Relaxed structures from a DFT study of an N dangling bond (backed by two Si and one Ga) near the interface of Si3N4 on the polar faces of Al0.25Ga0.75N

They can include metastable forms and reference structures, such as a clean host or a free molecule. Learned potentials proposed many of the starting structures, and made any amorphous part.

A periodic cell (Al40Ga110H41N292Si100, charge -1), relaxed in HSE06:
583
Lattice="11.0371 11.4701 0 -11.9201 11.4701 0 -0.3003 -0.2072 23.7841" pbc="T T T"
H -4.183 10.316 0.017
H 7.298 10.315 0.02
N 0.04 6.634 0.532
N -1.721 12.673 0.469
N 9.757 12.674 0.473
N -0.402 18.103 0.532
N -2.304 4.413 0.676
N -2.747 15.881 0.675
N 0.751 3.525 0.834
N 2.124 8.902 0.845
N -0.915 9.683 0.826
N -7.173 11.077 0.767
N 4.305 11.078 0.768
N -4.928 13.452 0.799
N 6.551 13.452 0.801
N -8.089 14.187 0.83
N 3.39 14.187 0.829
N 0.31 14.995 0.832
N -5.83 16.499 0.764
N 5.648 16.499 0.762
N 1.682 20.372 0.844
N -1.357 21.153 0.827
N -3.173 7.375 0.917
N -6.234 8.043 0.913
N 5.245 8.043 0.915
N -3.615 18.844 0.918
N 3.1 5.808 0.962
N -4.007 10.422 1.004
N 7.472 10.422 1.007
N -10.284 11.887 0.957
N 1.195 11.887 0.956
N 2.659 17.278 0.96
Ga -3.175 13.969 1.24
Ga 8.303 13.97 1.242
Ga -1.338 7.86 1.333
Al -2.226 10.973 1.316
Al 9.252 10.971 1.319
Ga -1.779 19.329 1.332
Al 0.406 1.681 1.355
Ga -0.526 4.875 1.392
Ga -3.645 5.575 1.441
Ga 1.788 7.052 1.374
Al 0.839 10.191 1.423
Ga -5.382 11.745 1.42
Ga 6.097 11.745 1.421
Ga -8.556 12.365 1.433
Ga 2.922 12.366 1.433
Al -0.036 13.151 1.352
Ga -6.232 14.663 1.395
Ga 5.245 14.663 1.395
Ga -0.968 16.344 1.39
Ga -4.086 17.045 1.44
Ga 1.346 18.522 1.373
Al 0.397 21.661 1.423
Ga 2.58 4.096 1.457
Al 4.764 6.269 1.454
Ga -4.49 8.633 1.543
Ga 6.989 8.632 1.545
Ga -7.578 9.331 1.494
Ga 3.902 9.332 1.495
Ga 2.137 15.567 1.455
Al 4.322 17.74 1.453
N -2.251 10.938 3.233
N 9.228 10.937 3.236
N -3.128 13.986 3.248
N 0.358 1.757 3.271
N -2.686 2.516 3.251
N -0.515 4.847 3.306
N -1.376 7.841 3.293
N 0.862 10.076 3.329
N -0.084 13.227 3.268
N -0.956 16.317 3.303
N -1.818 19.311 3.291
N 0.42 21.546 3.329
N 2.575 4.054 3.403
N -3.653 5.547 3.364
N -6.652 6.329 3.373
N 4.827 6.329 3.374
N 1.733 7.113 3.37
N -7.581 9.321 3.418
N 3.898 9.321 3.42
N -5.393 11.675 3.368
N 6.086 11.675 3.369
N -8.426 12.425 3.38
N 3.053 12.425 3.38
N -6.259 14.792 3.354
N 5.22 14.792 3.354
N 2.134 15.525 3.401
N -4.094 17.018 3.363
N 1.291 18.583 3.368
N -4.53 8.613 3.45
N 6.949 8.613 3.452
Al 3.042 5.829 3.92
Ga -0.932 9.648 3.931
Ga -10.233 11.916 3.917
Ga 1.245 11.918 3.916
Ga -1.822 12.713 3.94
Ga 9.657 12.712 3.942
Ga -4.921 13.483 3.927
Ga 6.556 13.483 3.927
Ga -2.717 15.756 3.949
Al 2.599 17.299 3.92
Ga -1.373 21.116 3.933
Ga 0.803 3.521 3.965
Ga -2.276 4.286 3.95
Ga -0.033 6.608 3.993
Ga -3.148 7.342 3.978
Al -6.263 8.078 4.014
Al 5.217 8.078 4.015
Al 2.14 8.854 3.998
Ga -4.025 10.435 3.969
Ga 7.454 10.434 3.971
Ga -7.133 11.143 4.035
Ga 4.345 11.144 4.035
Ga -8.016 14.224 3.988
Ga 3.461 14.225 3.988
Ga 0.361 14.991 3.963
Al -5.83 16.525 3.974
Al 5.647 16.525 3.974
Ga -0.475 18.077 3.992
Ga -3.588 18.81 3.979
Al 1.697 20.322 3.998
N 3 5.84 5.847
N 2.557 17.31 5.845
N -1.381 1.223 5.893
N 0.775 3.542 5.918
N -2.226 4.297 5.899
N -0.031 6.556 5.941
N -3.143 7.358 5.913
N -6.286 8.126 5.892
N 5.194 8.126 5.893
N -9.314 8.848 5.897
N 2.165 8.85 5.898
N -0.943 9.649 5.881
N -4.056 10.453 5.919
N 7.424 10.452 5.921
N -10.225 11.928 5.89
N 1.253 11.929 5.889
N -1.823 12.695 5.891
N -4.932 13.426 5.897
N 6.547 13.426 5.899
N -8.024 14.217 5.928
N 3.454 14.218 5.928
N 0.334 15.011 5.914
N -2.667 15.767 5.895
N -5.811 16.51 5.858
N 5.666 16.51 5.858
N -0.472 18.025 5.938
N -3.583 18.827 5.912
N -1.384 21.116 5.882
N -7.11 11.126 5.984
N 4.369 11.127 5.984
Ga -2.716 2.494 6.513
Ga 2.571 4.049 6.522
Al -0.495 4.799 6.524
Ga -3.606 5.555 6.498
Ga -6.707 6.317 6.516
Ga 4.777 6.316 6.517
Al 1.724 7.091 6.491
Ga -1.366 7.872 6.535
Ga -4.504 8.642 6.507
Ga 6.979 8.639 6.509
Al -7.585 9.361 6.525
Al 3.896 9.362 6.524
Ga 0.832 10.145 6.549
Ga -2.268 10.916 6.545
Ga 9.213 10.911 6.547
Al -5.372 11.681 6.532
Al 6.107 11.68 6.533
Ga -3.157 13.968 6.515
Ga -6.25 14.727 6.534
Ga 5.226 14.726 6.534
Ga 2.126 15.519 6.525
Al -0.937 16.268 6.524
Ga -4.043 17.024 6.502
Al 1.279 18.559 6.494
Ga -1.805 19.337 6.54
Ga 0.386 1.734 6.558
Ga -10.647 10.142 6.551
Ga -8.467 12.431 6.565
Ga 3.011 12.433 6.565
Ga -0.057 13.207 6.559
N -0.487 4.786 8.418
N -3.651 5.549 8.432
N 1.727 7.091 8.38
N -4.534 8.622 8.449
N 6.948 8.62 8.45
N -7.557 9.323 8.413
N 3.924 9.324 8.413
N -5.384 11.682 8.434
N 6.097 11.682 8.435
N -0.927 16.253 8.411
N -4.09 17.018 8.432
N 1.283 18.558 8.38
N 0.417 1.696 8.526
N -2.72 2.496 8.454
N 2.612 4.003 8.481
N -6.652 6.31 8.473
N 4.829 6.31 8.474
N -1.373 7.907 8.475
N -10.634 10.184 8.52
N 0.845 10.186 8.519
N -2.268 10.911 8.493
N 9.213 10.907 8.496
N -8.497 12.466 8.525
N 2.982 12.467 8.524
N -0.026 13.167 8.524
N -3.162 13.969 8.451
N 5.189 14.749 8.49
N -6.288 14.751 8.489
N 2.168 15.473 8.48
N -1.813 19.371 8.476
Ga -2.28 4.305 9.029
Ga -0.038 6.599 9.025
Ga -3.166 7.356 9.017
Al -6.258 8.084 9.031
Al 5.226 8.085 9.032
Ga -2.712 15.778 9.046
Ga -0.482 18.056 9.045
Ga -3.603 18.82 9.029
Ga -1.39 1.227 9.111
Ga 0.845 3.51 9.131
Al -5.374 5.028 9.052
Ga 3.024 5.81 9.091
Ga -9.327 8.847 9.114
Ga 2.155 8.854 9.11
Ga -4.052 10.406 9.089
Ga 7.428 10.401 9.089
Ga -7.168 11.127 9.067
Ga 4.311 11.13 9.066
Ga -1.833 12.705 9.113
Ga -4.936 13.467 9.093
Ga 6.539 13.464 9.094
Al -8.02 14.224 9.104
Al 3.453 14.226 9.107
Ga 0.396 14.986 9.144
Al -5.807 16.499 9.058
Ga 2.576 17.279 9.095
Ga -0.921 9.693 9.194
Al -10.203 11.915 9.169
Al 1.273 11.922 9.168
Ga -1.361 21.149 9.2
N -5.35 4.994 10.944
N -0.019 6.637 10.948
N -3.138 7.375 10.924
N -6.269 8.077 10.917
N 5.212 8.08 10.917
N -5.79 16.467 10.948
N -3.576 18.842 10.931
N -2.283 4.307 10.952
N 2.965 5.836 11.036
N -4.051 10.406 11.05
N 7.431 10.405 11.049
N -7.215 11.039 11.005
N 4.266 11.041 11.004
N -8.017 14.229 11.002
N 3.462 14.231 11.004
N -2.718 15.776 10.954
N 2.524 17.304 11.037
N -0.456 18.095 10.954
N -1.41 1.287 11.052
N 0.82 3.491 11.125
N -9.302 8.798 11.077
N 2.178 8.8 11.075
N -10.236 11.914 11.089
N 1.245 11.914 11.088
N -1.855 12.761 11.051
N -4.886 13.444 11.057
N 6.597 13.446 11.062
N 0.384 14.952 11.121
N -0.926 9.751 11.21
N -1.364 21.211 11.211
Ga -0.51 4.86 11.525
Al 0.354 1.701 11.645
Al -2.691 2.571 11.577
Ga -3.62 5.614 11.581
Ga -6.701 6.262 11.561
Ga 4.787 6.266 11.559
Ga -1.383 7.897 11.602
Ga -4.499 8.591 11.565
Ga 6.989 8.584 11.571
Al -7.557 9.255 11.605
Al 3.927 9.259 11.602
Ga -5.457 11.636 11.594
Ga 6.025 11.631 11.594
Al -3.135 14.053 11.586
Ga -6.247 14.696 11.63
Ga 5.224 14.693 11.631
Ga -0.941 16.317 11.633
Ga -4.045 17.077 11.611
Ga -1.815 19.344 11.633
Al 1.669 7.066 11.674
Ga -8.447 12.429 11.705
Ga 3.031 12.433 11.704
Al -0.09 13.177 11.652
Al 1.22 18.529 11.686
Ga 2.607 4.052 11.781
Ga -2.353 11.031 11.767
Ga 9.135 11.012 11.755
Ga 2.148 15.523 11.793
Ga -10.541 10.102 11.87
Ga 0.94 10.113 11.865
H 0.238 1.512 13.225
H -0.207 12.964 13.226
H -8.224 12.588 13.286
H 3.266 12.582 13.285
N -2.531 2.94 13.383
N -4.508 8.265 13.449
N -5.827 11.501 13.427
N 5.658 11.495 13.426
N -3.011 14.425 13.38
N -0.682 5.194 13.451
N -3.401 5.76 13.494
N -6.469 6.092 13.456
N 4.992 6.108 13.457
N 1.387 7.148 13.546
N -1.495 7.805 13.493
N 6.974 8.282 13.457
N -1.153 16.655 13.469
N -3.88 17.229 13.524
N 0.937 18.615 13.546
N -1.93 19.296 13.519
N -7.433 8.676 13.554
N 4.052 8.686 13.553
N 2.949 4.274 13.659
N -6.348 14.613 13.733
N 5.132 14.605 13.733
N 2.502 15.744 13.663
N -9.907 9.832 13.814
N 1.566 9.821 13.809
N -2.91 11.483 13.803
N 8.582 11.47 13.809
H -0.017 4.531 13.875
Si -2.325 4.559 13.927
H 4.255 9.619 13.944
H -5.375 14.869 13.939
H 6.1 14.867 13.945
Si -2.713 16.06 13.921
Si -3.092 7.403 14.004
Si -6.001 7.605 14.04
Si 5.488 7.613 14.042
H -7.233 9.606 13.952
Si -3.525 18.867 14.007
Si -0.22 6.836 14.111
Si -0.682 18.204 14.092
Si -7.369 16.123 14.215
Si 4.098 16.115 14.222
H 0.452 2.65 14.308
Si 2.378 8.342 14.31
H -0.045 14.233 14.261
Si 1.916 19.798 14.309
H -2.165 11.007 14.363
H 9.319 10.974 14.359
Si -4.524 11.206 14.491
Si 6.958 11.188 14.489
Si -6.308 12.83 14.458
Si 5.177 12.826 14.457
Si -3.094 13.226 14.569
Si 8.406 13.19 14.566
N 0.556 3.391 15.01
Si 2.175 3.908 15.125
Si -10.582 10.604 15.108
Si 0.9 10.604 15.104
N 0.125 14.804 15.09
Si 1.706 15.384 15.125
N -4.669 12.862 15.164
N 6.829 12.858 15.152
N -10.392 12.277 15.38
N 1.116 12.266 15.364
N -0.803 10.686 15.511
N -1.247 22.128 15.532
N -2.272 4.317 15.595
N -2.757 15.773 15.599
N -3.022 7.855 15.71
N -8.553 14.217 15.711
N 2.938 14.229 15.705
N -3.466 19.322 15.72
N -1.375 1.84 15.768
N -5.797 7.658 15.752
N 5.679 7.66 15.755
N -4.896 10.184 15.784
N 6.586 10.182 15.792
N -7.264 11.95 15.771
N 4.229 11.954 15.769
N -1.841 13.318 15.765
N -0.393 6.791 15.863
N -7.226 16.311 15.948
N -0.836 18.25 15.869
Si -0.86 3.461 16.025
N -8.677 8.051 16.006
N 2.8 8.05 16.004
Si -1.318 14.953 16.009
N 4.265 16.318 15.952
Si -0.093 0.811 16.136
Si -0.516 12.329 16.097
Si -8.897 12.655 16.144
Si 2.595 12.667 16.134
H -2.434 5.111 16.198
H -2.934 16.565 16.198
N 1.941 5.257 16.253
Si -4.452 8.594 16.284
Si 7.031 8.589 16.29
N 1.503 16.729 16.264
Si -1.677 7.593 16.742
Si -7.113 7.936 16.743
Si 4.364 7.941 16.745
N -10.198 10.029 16.749
N 1.264 10.016 16.743
Si -2.115 19.045 16.738
Si -6.214 10.872 16.772
Si 5.267 10.873 16.775
Si -7.391 14.822 16.843
Si 4.094 14.826 16.84
H -5.513 13.534 16.922
H 5.971 13.53 16.926
Si 0.485 5.757 17.002
Si 0.036 17.22 16.999
Si 3.434 5.403 17.054
Si -0.386 10.232 17.13
Si 2.994 16.871 17.056
Si -0.812 21.67 17.148
Si -8.975 9.164 17.44
Si 2.496 9.17 17.439
N -7.241 9.582 17.376
N 4.23 9.588 17.373
N -0.415 4.221 17.467
N -0.874 15.697 17.469
N -6.236 13.838 17.581
N 5.25 13.841 17.581
H -4.671 6.058 17.695
H -5.121 17.536 17.707
N -1.19 8.936 17.772
N -0.586 11.813 17.841
N -9.333 12.836 17.79
N 2.154 12.835 17.782
N -1.626 20.387 17.787
N -0.147 0.318 17.86
N -2.079 6.442 17.939
N 4.044 6.712 17.951
N -4.4 8.777 18.001
N 7.069 8.777 18.008
N -5.08 11.598 18.029
N 6.398 11.599 18.034
N -2.528 17.916 17.952
N 3.61 18.181 17.952
N 3.491 4.016 18.063
N 3.062 15.486 18.067
H -9.896 12.102 18.191
H 1.568 12.109 18.165
N 0.599 6.757 18.435
N 0.156 18.219 18.443
H -3.148 13.62 18.452
H 8.301 13.621 18.529
Si -3.549 6.003 18.647
Si -4.111 10.371 18.723
Si 7.362 10.367 18.73
Si -3.995 17.476 18.654
Si -9.252 14.211 18.797
Si 2.234 14.208 18.79
Si -1.418 3.899 18.905
Si -1.866 15.374 18.897
N -1.829 2.217 18.98
Si -6.013 12.759 19.005
Si 5.46 12.761 19.008
N -2.284 13.692 18.981
N -3.124 4.44 19.199
Si -0.914 6.525 19.223
N -9.371 8.851 19.182
N 2.106 8.853 19.182
N -3.573 15.912 19.202
Si -1.357 17.99 19.227
Si -1.117 0.689 19.273
N -2.501 10.687 19.342
Si -1.556 12.173 19.256
N 8.972 10.679 19.353
Si -1.371 9.312 19.473
Si -1.815 20.772 19.482
Si -4.98 8.136 19.562
Si 6.496 8.133 19.569
Si 4.267 6.289 19.669
Si 3.827 17.76 19.668
N 1.292 3.039 19.824
Si 1.598 7.275 19.782
N -6.941 11.419 19.809
N 4.538 11.414 19.813
N 0.863 14.51 19.822
Si 1.155 18.741 19.781
N -0.55 4.991 19.93
N -0.996 16.455 19.937
N -8.12 13.778 19.989
N 3.373 13.772 19.979
N -6.504 16.387 20.032
N 4.981 16.388 20.033
N 2.556 5.87 20.125
N -3.982 6.872 20.097
N -6.584 7.937 20.119
N 4.889 7.935 20.12
N 2.12 17.341 20.127
N -4.428 18.342 20.108
N -1.583 7.789 20.162
N -4.838 9.764 20.165
N 6.636 9.761 20.172
N -5.532 13.964 20.224
N 5.954 13.965 20.225
N -2.025 19.253 20.176
Si -4.377 4.066 20.293
Si -4.82 15.533 20.292
N -0.029 9.901 20.43
Si -9.762 10.069 20.417
Si 1.715 10.072 20.418
N -9.784 11.796 20.359
N 1.696 11.798 20.358
N -0.469 21.367 20.433
Si 1.122 4.668 20.466
Si 0.679 16.137 20.462
Si 4.781 9.749 20.65
Si -6.696 9.75 20.646
Si -7.032 14.848 20.612
Si 4.451 14.847 20.61
Si -8.151 12.212 20.652
Si 3.328 12.211 20.652
Si 1.126 1.606 20.904
H -0.387 10.716 20.94
Si 0.686 13.08 20.898
N -0.492 0.941 20.998
N -0.933 12.418 20.988
H -0.827 22.176 20.951
Si -2.787 7.386 21.313
H 0.144 8.229 21.346
Si -3.232 18.853 21.32
H -0.296 19.697 21.349
N 0.691 7.371 21.398
N 0.253 18.84 21.403
N -8.338 9.897 21.514
N 3.137 9.896 21.516
Si -4.217 10.099 21.762
Si 7.259 10.097 21.767
N -4.132 4.331 22.033
N -3.546 11.751 22.017
N 7.931 11.752 22.021
N -4.576 15.797 22.034
N 0.77 4.834 22.181
N -1.936 6.038 22.21
N -3.28 8.75 22.174
N 8.196 8.749 22.181
N -5.947 10.156 22.249
N 0.331 16.303 22.18
N -2.38 17.506 22.216
N 5.529 10.155 22.255
H -4.351 12.301 22.332
H 7.125 12.302 22.335
N -7.855 12.415 22.331
N 3.624 12.416 22.331
N -7.414 15.119 22.27
N 4.065 15.119 22.267
Si -1.668 1.258 22.374
N 1.665 2.303 22.393
N -1.372 3.039 22.382
H -6.017 6.145 22.396
H 5.462 6.144 22.397
Si -2.108 12.73 22.367
N 1.224 13.771 22.392
N -1.814 14.509 22.382
Si -0.171 6.245 22.49
Si -0.612 17.713 22.489
Si -2.523 4.412 22.686
Si -2.965 15.88 22.685
Si -7.427 10.832 22.8
Si 4.049 10.832 22.802
Si -6.158 16.223 22.792
Si 5.319 16.224 22.79
Si 0.366 3.354 22.894
Si -8.5 13.887 22.892
Si 2.977 13.887 22.891
Si -0.075 14.824 22.892
H 1.892 8.683 23.61
H -1.262 9.458 23.588
H 1.449 20.153 23.608
H -1.706 20.929 23.589
H -3.525 7.33 23.692
H -6.504 7.886 23.678
H 4.975 7.887 23.68
H -3.968 18.802 23.693
